Relaxed structures from a DFT study of interstitial Cl in amorphous In-Ga oxide (In:Ga = 2:1)

They can include metastable forms and reference structures, such as a clean host or a free molecule. Learned potentials proposed many of the starting structures, and made any amorphous part.

A periodic cell (ClGa24In48O108, charge -1), relaxed in r2SCAN:
181
Lattice="13.1928 0 0 0 13.1928 0 0 0 13.1928" pbc="T T T"
O 9.262 3.205 0.163
O 12.506 7.882 0.177
In 11.32 11.993 0.181
O 3.931 2.741 0.267
In 8.256 9.195 0.318
In 4.408 7.084 0.413
Ga 0.27 1.648 0.511
In 3.09 12.019 0.49
O 6.586 2.666 0.611
O 6.5 8.011 0.729
O 9.629 0.495 0.845
In 8.116 12.303 0.772
Ga 11.013 6.944 0.915
In 0.658 9.468 0.992
O 1.684 0.347 1.114
Ga 10.635 4.172 1.224
O 5.403 5.424 1.178
O 4.567 0.216 1.325
Ga 5.175 3.676 1.334
In 7.397 6.134 1.272
O 1.369 2.953 1.468
O 7.1 10.686 1.499
O 12.289 0.599 1.568
O 9.567 5.777 1.642
In 8.338 2.117 1.798
In 5.302 9.644 1.81
O 12.21 10.894 1.785
O 3.808 8.257 1.937
O 1.908 10.926 1.941
O 12.144 5.114 2.085
In 3.051 1.634 2.212
O 9.071 8.941 2.207
O 7.336 0.277 2.429
O 10.29 2.782 2.418
O 0.936 8.039 2.49
Ga 0.384 4.05 2.576
O 11.226 7.645 2.672
In 0.497 12.533 2.689
O 4.359 11.283 2.805
O 4.313 3.213 2.905
Ga 5.592 12.712 2.913
In 10.863 9.778 2.964
Ga 11.42 1.525 3.196
O 7.326 3.163 3.301
O 7.359 6.389 3.293
O 1.478 5.196 3.491
In 12.907 6.751 3.623
O 9.441 11.315 3.646
O 12.784 2.771 3.653
In 9.523 6.469 3.66
In 2.613 7.752 3.678
In 7.927 9.843 3.743
Ga 2.746 10.875 3.749
O 6.004 8.931 3.819
O 2.105 0.834 3.943
O 4.801 0.853 3.948
O 4.173 6.385 3.953
Ga 5.869 7.046 4.116
O 12.373 0.192 4.237
Ga 5.753 2.493 4.195
O 6.604 11.691 4.245
O 9.8 1.34 4.408
O 1.058 11.379 4.371
In 8.337 12.949 4.41
O 9.49 4.568 4.503
In 3.259 4.61 4.601
Ga 8.586 2.943 4.722
O 3.277 9.415 4.76
O 11.756 9.715 4.826
O 9.027 8.114 4.862
O 1.005 7.373 5.128
O 7.127 1.582 5.232
O 5.213 3.91 5.212
O 11.368 6.444 5.175
Ga 3.414 0.402 5.258
In 0.616 1.889 5.255
O 3.584 11.771 5.439
In 5.387 10.405 5.454
In 12.457 11.566 5.472
O 2.316 3.137 5.726
O 6.311 6.899 5.935
In 10.924 4.508 5.972
In 10.763 8.355 6.137
O 7.408 9.719 6.065
O 12.08 2.684 6.339
Ga 7.777 7.918 6.312
O 9.24 2.978 6.488
O 8.691 12.91 6.548
In 10.372 1.117 6.572
O 4.383 1.204 6.62
O 3.568 5.925 6.723
O 1.696 0.742 6.756
In 2.526 10.504 6.849
In 5.499 5.034 6.861
Ga 0.731 7.524 6.898
In 6.44 0.716 6.996
O 11.812 12.883 7.001
O 10.299 10.196 7.232
O 0.487 11.01 7.223
O 6.245 11.832 7.186
Ga 2.95 2.221 7.349
O 4.624 9.698 7.33
O 2.154 8.542 7.403
O 9.135 7.551 7.491
In 8.365 11.045 7.464
O 12.287 8.194 7.668
O 0.546 5.907 7.783
In 3.992 7.696 7.831
O 4.138 3.67 8.007
O 10.945 4.747 8.031
O 7.187 4.786 7.962
In 0.44 12.948 8.178
O 1.355 3.113 8.295
In 2.349 4.972 8.294
In 12.224 3.09 8.443
In 11.958 10.172 8.444
In 8.709 3.32 8.48
Ga 5.126 11.163 8.543
O 3.396 11.814 8.506
O 7.176 1.785 8.598
O 10.296 1.828 8.639
O 5.802 7.195 8.771
In 12.153 6.179 9.147
O 7.968 9.727 9.141
Ga 9.209 8.188 9.216
O 3.372 1.436 9.33
O 12.794 1.332 9.373
Ga 6.95 5.73 9.527
O 3.007 6.584 9.473
O 12.305 11.79 9.681
Cl 1.28 9.612 9.812
O 9.084 12.292 9.844
O 5.997 12.363 9.789
In 10.919 0.288 9.938
In 4.719 3.051 9.884
O 10.463 7.018 10.04
Ga 3.312 12.898 9.996
O 10.365 9.595 10.149
In 1.459 2.099 10.157
O 12.51 4.252 10.239
O 8.43 4.489 10.23
O 4.785 10.052 10.169
O 1.455 12.889 10.165
In 7.516 0.567 10.295
O 7.901 7.21 10.303
In 6.298 8.577 10.312
O 5.524 4.972 10.515
O 2.873 3.831 10.635
O 13.003 7.3 10.71
Ga 8.92 10.684 10.754
Ga 4.035 6.029 10.854
Ga 0.527 11.436 11.041
O 6.121 2.169 11.112
O 9.028 1.732 11.224
In 9.342 6.072 11.542
O 4.685 7.722 11.555
In 11.58 8.613 11.578
In 3.233 9.477 11.59
O 7.373 9.957 11.66
In 5.719 11.418 11.66
O 4.05 12.942 11.723
O 11.431 0.337 11.96
In 7.671 3.428 11.951
Ga 12.328 4.218 12.034
O 1.081 2.154 12.133
O 12.505 10.561 12.232
O 1.963 11.105 12.195
In 1 6.834 12.308
O 6.921 12.99 12.395
O 3.113 5.818 12.495
O 7.678 5.432 12.584
Ga 10.261 1.674 12.675
In 2.327 3.808 12.7
O 11.004 5.373 12.734
O 9.476 11.024 12.747
In 5.289 1.19 12.795
O 9.842 7.877 12.793
O 0.59 4.938 12.855
O 2.071 8.431 12.917
O 4.523 10.448 13.091
O 11.83 2.807 13.165

A periodic cell (ClGa24In48O108, charge -1), relaxed in HSE06:
181
Lattice="13.1928 0 0 0 13.1928 0 0 0 13.1928" pbc="T T T"
In 11.348 11.898 0
O 12.461 7.851 0.138
O 9.293 3.218 0.225
O 3.937 2.744 0.349
In 8.24 9.209 0.298
Ga 0.32 1.556 0.422
In 4.444 7.068 0.371
In 3.093 11.989 0.509
O 6.603 2.67 0.646
O 6.5 8.013 0.702
O 9.567 0.532 0.847
In 8.122 12.298 0.78
Ga 10.933 6.991 0.898
O 12.417 0.241 1.047
In 0.64 9.286 1.069
O 5.426 5.424 1.174
O 4.609 0.21 1.334
O 1.804 0.291 1.28
Ga 10.626 4.154 1.293
In 7.405 6.156 1.274
Ga 5.199 3.679 1.37
O 1.32 2.859 1.459
O 7.083 10.679 1.498
O 12.177 10.664 1.637
O 9.573 5.768 1.685
In 8.348 2.093 1.817
In 5.277 9.647 1.8
O 3.812 8.243 1.886
O 1.862 10.795 1.901
O 12.148 4.95 2.215
O 9.058 8.918 2.181
In 3.076 1.623 2.289
O 10.338 2.686 2.439
O 1.004 7.752 2.405
In 0.328 12.331 2.441
O 7.363 0.25 2.473
Ga 0.343 3.837 2.658
O 11.251 7.612 2.66
O 4.313 11.304 2.764
O 4.346 3.224 2.947
In 10.821 9.769 2.949
Ga 5.6 12.704 2.902
O 7.353 3.132 3.335
O 7.367 6.417 3.282
Ga 11.305 1.465 3.404
O 1.419 4.93 3.642
In 12.911 6.615 3.604
O 12.829 2.484 3.729
In 9.529 6.466 3.68
In 2.637 7.778 3.666
In 7.885 9.808 3.713
Ga 2.719 10.94 3.727
O 9.37 11.257 3.668
O 11.946 12.974 3.744
O 5.963 8.932 3.825
O 4.173 6.389 3.929
O 4.843 0.838 3.963
Ga 5.874 7.044 4.12
O 2.244 1.263 4.196
Ga 5.781 2.477 4.228
O 6.572 11.674 4.246
O 1.099 11.664 4.264
In 8.324 12.911 4.433
O 9.748 1.364 4.53
O 9.495 4.572 4.54
In 3.322 4.592 4.576
O 3.194 9.47 4.721
Ga 8.566 2.965 4.787
O 9.04 8.131 4.848
O 11.796 9.752 4.767
O 1.005 7.345 5.066
O 5.239 3.901 5.242
O 11.356 6.468 5.175
Ga 3.476 0.447 5.312
O 7.138 1.582 5.285
In 12.47 11.634 5.345
In 0.778 2.232 5.468
In 5.386 10.433 5.484
O 3.576 11.807 5.457
O 6.38 6.864 5.909
O 2.357 3.48 6.08
In 10.88 4.592 6.053
In 10.777 8.421 6.088
O 7.393 9.711 6.064
Ga 7.799 7.925 6.309
O 12.124 2.853 6.378
In 10.313 1.148 6.633
O 9.228 3.026 6.551
O 8.695 12.895 6.566
O 4.449 1.234 6.669
O 3.67 6.005 6.689
Ga 0.72 7.558 6.833
O 11.945 13.095 6.751
O 1.752 0.9 6.86
In 5.532 5.049 6.874
In 2.544 10.532 6.885
In 6.486 0.709 7.046
O 0.504 11.091 7.121
O 10.33 10.277 7.168
O 6.254 11.833 7.201
O 2.159 8.55 7.344
O 4.6 9.722 7.333
Ga 3.072 2.228 7.494
O 9.173 7.615 7.48
In 8.364 11.02 7.454
O 12.3 8.259 7.593
O 0.5 5.952 7.722
In 3.975 7.712 7.891
O 7.186 4.806 8.003
In 2.33 4.984 8.025
O 4.197 3.71 8.083
O 10.921 4.784 8.095
In 0.431 13.012 8.111
O 1.314 3.204 8.442
In 11.991 10.191 8.364
In 12.205 3.131 8.495
In 8.682 3.336 8.54
O 3.425 11.854 8.527
O 7.204 1.775 8.637
Ga 5.14 11.175 8.57
O 10.278 1.834 8.653
O 5.818 7.24 8.762
O 7.97 9.74 9.129
In 12.181 6.175 9.172
Ga 9.209 8.196 9.224
O 12.773 1.347 9.352
O 3.376 1.492 9.383
O 2.981 6.492 9.395
O 12.314 11.828 9.532
Ga 6.925 5.759 9.557
Cl 1.302 9.63 9.73
O 9.058 12.303 9.841
O 6.021 12.366 9.805
In 10.907 0.257 9.868
In 4.75 3.102 9.957
Ga 3.303 12.925 10.022
O 10.481 7.031 10.056
O 10.35 9.597 10.123
O 1.443 12.919 10.102
In 1.435 2.109 10.168
O 4.79 10.055 10.178
In 7.513 0.578 10.348
O 12.427 4.272 10.289
O 8.42 4.51 10.263
O 7.904 7.228 10.309
In 6.255 8.546 10.361
O 5.528 5.026 10.56
O 13.037 7.31 10.692
Ga 8.887 10.675 10.709
O 2.997 3.919 10.773
Ga 3.878 5.872 10.845
Ga 0.574 11.434 10.95
O 6.119 2.189 11.162
O 8.951 1.803 11.271
In 9.351 6.072 11.534
O 4.594 7.695 11.519
In 11.591 8.605 11.522
In 3.224 9.475 11.596
O 7.351 9.954 11.646
In 5.707 11.431 11.662
O 4.073 12.972 11.723
O 11.261 0.301 11.844
In 7.688 3.44 12.002
O 12.492 10.561 12.025
O 1.258 2.057 12.14
Ga 12.279 4.214 12.081
O 2.031 11.173 12.094
In 0.975 6.799 12.322
O 6.909 12.979 12.42
O 7.72 5.438 12.613
O 3.053 5.844 12.565
Ga 10.245 1.656 12.675
O 9.45 11.01 12.739
In 5.289 1.2 12.826
In 2.334 3.797 12.778
O 0.581 4.897 12.843
O 10.988 5.374 12.796
O 9.816 7.886 12.771
O 1.969 8.467 12.844
O 11.863 2.728 13.117
O 4.517 10.451 13.087

A periodic cell (Ga24In48O108), relaxed in r2SCAN:
180
Lattice="13.1928 0 0 0 13.1928 0 0 0 13.1928" pbc="T T T"
O 9.24 3.155 0.128
O 12.558 7.839 0.135
In 11.331 11.999 0.221
O 3.923 2.716 0.255
In 8.292 9.15 0.346
In 3.037 11.972 0.316
Ga 0.253 1.652 0.459
In 4.464 7.041 0.482
O 6.578 2.645 0.618
O 9.657 0.45 0.836
O 6.522 7.984 0.777
In 8.137 12.264 0.787
O 1.662 0.325 0.949
Ga 11.11 6.862 0.926
In 0.642 9.399 1.036
Ga 10.625 4.14 1.19
O 5.442 5.386 1.241
O 4.531 0.152 1.316
Ga 5.167 3.644 1.339
In 7.435 6.101 1.29
O 1.352 2.948 1.437
O 7.112 10.65 1.497
O 12.303 0.594 1.563
O 9.587 5.754 1.627
In 8.326 2.091 1.793
In 5.309 9.628 1.824
O 1.913 10.935 1.812
O 12.205 10.864 1.8
O 12.13 5.116 2.002
O 3.803 8.246 1.958
In 3.034 1.59 2.137
O 9.075 8.895 2.249
O 7.331 0.256 2.418
O 10.276 2.749 2.38
Ga 0.36 4.065 2.538
O 0.968 8.057 2.572
In 0.518 12.527 2.636
O 11.282 7.628 2.667
O 4.269 3.189 2.895
O 4.371 11.236 2.854
Ga 5.577 12.695 2.912
In 10.861 9.754 2.979
Ga 11.418 1.516 3.184
O 7.318 3.15 3.298
O 7.389 6.368 3.309
O 1.44 5.21 3.486
O 12.762 2.789 3.623
In 9.554 6.478 3.642
O 9.435 11.308 3.631
In 12.954 6.786 3.713
In 2.658 7.751 3.737
O 6.004 8.909 3.837
In 7.93 9.827 3.767
Ga 2.764 10.877 3.761
O 2.091 0.782 3.861
O 4.803 0.849 3.942
O 4.19 6.363 4.012
Ga 5.903 7.023 4.136
O 12.401 0.195 4.226
Ga 5.757 2.482 4.217
O 1.048 11.328 4.283
O 6.604 11.684 4.251
O 9.802 1.334 4.4
In 8.336 12.94 4.415
In 3.265 4.535 4.479
O 9.537 4.557 4.456
Ga 8.597 2.955 4.702
O 3.267 9.427 4.824
O 11.771 9.706 4.836
O 9.053 8.103 4.878
Ga 3.395 0.412 5.227
O 7.129 1.577 5.239
In 0.593 1.876 5.207
O 5.195 3.911 5.213
O 11.398 6.445 5.174
O 1.08 7.419 5.226
In 12.482 11.561 5.447
In 5.388 10.395 5.463
O 3.561 11.785 5.451
O 2.321 3.094 5.637
O 6.358 6.879 5.946
In 10.929 4.505 5.96
In 10.787 8.337 6.144
O 7.416 9.708 6.082
O 12.079 2.671 6.33
Ga 7.81 7.908 6.33
O 9.236 3.002 6.469
In 10.372 1.121 6.561
O 4.357 1.203 6.606
O 8.682 12.91 6.554
O 1.677 0.75 6.722
In 5.46 5.08 6.856
O 3.575 6.025 6.893
In 2.538 10.511 6.875
In 6.412 0.702 6.983
Ga 0.818 7.574 6.999
O 11.788 12.85 6.987
O 10.282 10.173 7.23
O 0.5 11.022 7.236
O 6.225 11.824 7.202
Ga 2.935 2.26 7.294
O 4.622 9.697 7.339
O 9.172 7.528 7.507
In 8.364 11.044 7.479
O 12.309 8.206 7.68
O 2.088 8.671 7.747
O 0.637 5.95 7.86
O 4.129 3.662 7.994
O 7.152 4.753 7.957
O 11.029 4.823 7.997
In 3.966 7.759 8
In 0.402 12.989 8.147
O 1.38 3.122 8.273
In 12.231 3.143 8.428
In 2.398 4.994 8.443
In 11.941 10.176 8.416
In 8.648 3.284 8.453
O 7.115 1.761 8.614
O 10.272 1.86 8.6
Ga 5.117 11.147 8.566
O 3.357 11.743 8.598
O 5.808 7.166 8.829
In 12.213 6.259 9.148
Ga 9.269 8.179 9.224
O 8.008 9.705 9.162
O 12.743 1.359 9.348
O 3.403 1.4 9.374
Ga 6.977 5.703 9.522
O 2.991 6.65 9.666
O 12.393 11.729 9.676
In 4.768 2.991 9.843
O 6.02 12.305 9.818
O 9.107 12.273 9.828
In 10.863 0.373 9.969
In 1.475 2.109 10.122
O 10.541 7.042 10.101
Ga 3.26 12.858 10.057
O 12.561 4.326 10.219
O 8.453 4.454 10.221
O 10.406 9.616 10.158
O 4.838 9.969 10.151
O 1.405 13.021 10.189
In 7.519 0.534 10.302
O 7.97 7.168 10.284
In 6.389 8.547 10.328
O 5.577 4.905 10.527
O 2.922 3.869 10.602
O 13.153 7.629 10.557
Ga 8.95 10.676 10.769
Ga 4.12 5.974 10.919
O 6.153 2.131 11.131
Ga 0.487 11.576 11.058
O 9.126 1.641 11.17
In 9.374 6.055 11.553
O 4.806 7.662 11.618
In 11.592 8.637 11.599
In 3.366 9.327 11.565
O 7.41 9.933 11.688
O 2.141 11.023 11.658
In 5.747 11.377 11.678
O 4.06 12.931 11.754
In 7.656 3.435 11.939
O 11.508 0.314 11.964
Ga 12.376 4.188 12.014
O 0.997 2.277 12.073
In 1.053 6.871 12.141
O 12.637 10.617 12.287
O 6.941 12.958 12.407
O 3.172 5.805 12.547
O 7.689 5.43 12.582
Ga 10.278 1.64 12.677
In 2.338 3.83 12.683
O 11.025 5.335 12.704
In 5.311 1.158 12.82
O 0.621 5.009 12.778
O 9.889 7.857 12.818
O 9.519 10.996 12.752
O 2.067 8.463 12.874
O 4.513 10.417 13.082
O 11.82 2.799 13.154
